Relaxed crystal structures

EuNbF6 (R-3m), relaxed in r2SCAN:
{"group": "R-3m", "cell": {"a": 6.3, "c": 14.579}, "sites": [["Eu", "3a", 0, 0, 0], ["Nb", "3b", 0, 0, 0.5], ["F", "18h", 0.1544, 0.8456, 0.5739]]}

TlNbF6 (R-3), relaxed in r2SCAN:
{"group": "R-3", "cell": {"a": 7.603, "c": 7.769}, "sites": [["Tl", "3a", 0, 0, 0], ["Nb", "3b", 0, 0, 0.5], ["F", "18f", 0.168, 0.9431, 0.6447]]}

BaNbF6 (R-3m), relaxed in r2SCAN:
{"group": "R-3m", "cell": {"a": 7.598, "c": 7.29}, "sites": [["Ba", "3a", 0, 0, 0], ["Nb", "3b", 0, 0, 0.5], ["F", "18h", 0.1226, 0.8774, 0.6571]]}

Nb3F7 (P-6), relaxed in r2SCAN:
{"group": "P-6", "cell": {"a": 6.554, "c": 4.037}, "sites": [["Nb", "3j", 0.2533, 0.1795, 0], ["F", "3j", 0.112, 0.4124, 0], ["F", "3k", 0.3119, 0.234, 0.5], ["F", "1e", "2/3", "1/3", 0]]}

SrNbF7 (P312), relaxed in r2SCAN:
{"group": "P312", "cell": {"a": 6.34, "c": 4.584}, "sites": [["Nb", "1a", 0, 0, 0], ["Sr", "1d", "1/3", "2/3", 0.5], ["F", "1c", "1/3", "2/3", 0], ["F", "6l", 0.2439, 0.0006, 0.2441]]}

BaSnF6 (R-3m), relaxed in r2SCAN:
{"group": "R-3m", "cell": {"a": 7.518, "c": 7.418}, "sites": [["Ba", "3a", 0, 0, 0], ["Sn", "3b", 0, 0, 0.5], ["F", "18h", 0.119, 0.881, 0.6643]]}

MgNbF6 (R-3), relaxed in r2SCAN:
{"group": "R-3", "cell": {"a": 5.564, "c": 13.194}, "sites": [["Mg", "3a", 0, 0, 0], ["Nb", "3b", 0, 0, 0.5], ["F", "18f", 0.2333, 0.8941, 0.5805]]}

MgNbF6 (P4/m), relaxed in r2SCAN:
{"group": "P4/m", "cell": {"a": 5.541, "c": 3.971}, "sites": [["Nb", "1a", 0, 0, 0], ["Mg", "1c", 0.5, 0.5, 0], ["F", "1b", 0, 0, 0.5], ["F", "1d", 0.5, 0.5, 0.5], ["F", "4j", 0.288, 0.2034, 0]]}

BaNbF6 (P-1), relaxed in r2SCAN:
{"group": "P-1", "cell": {"a": 4.819, "b": 5.172, "c": 4.842, "alpha": 96.37, "beta": 97.46, "gamma": 97.09}, "sites": [["Ba", "1a", 0, 0, 0], ["Nb", "1h", 0.5, 0.5, 0.5], ["F", "2i", 0.8333, 0.4267, 0.728], ["F", "2i", 0.7401, 0.8305, 0.4396], ["F", "2i", 0.4349, 0.7391, 0.8367]]}

EuNbF6 (P-1), relaxed in r2SCAN:
{"group": "P-1", "cell": {"a": 4.601, "b": 5.067, "c": 4.605, "alpha": 94.71, "beta": 99.45, "gamma": 96.18}, "sites": [["Eu", "1a", 0, 0, 0], ["Nb", "1h", 0.5, 0.5, 0.5], ["F", "2i", 0.8541, 0.4057, 0.7372], ["F", "2i", 0.7493, 0.8446, 0.4553], ["F", "2i", 0.4519, 0.7452, 0.8567]]}
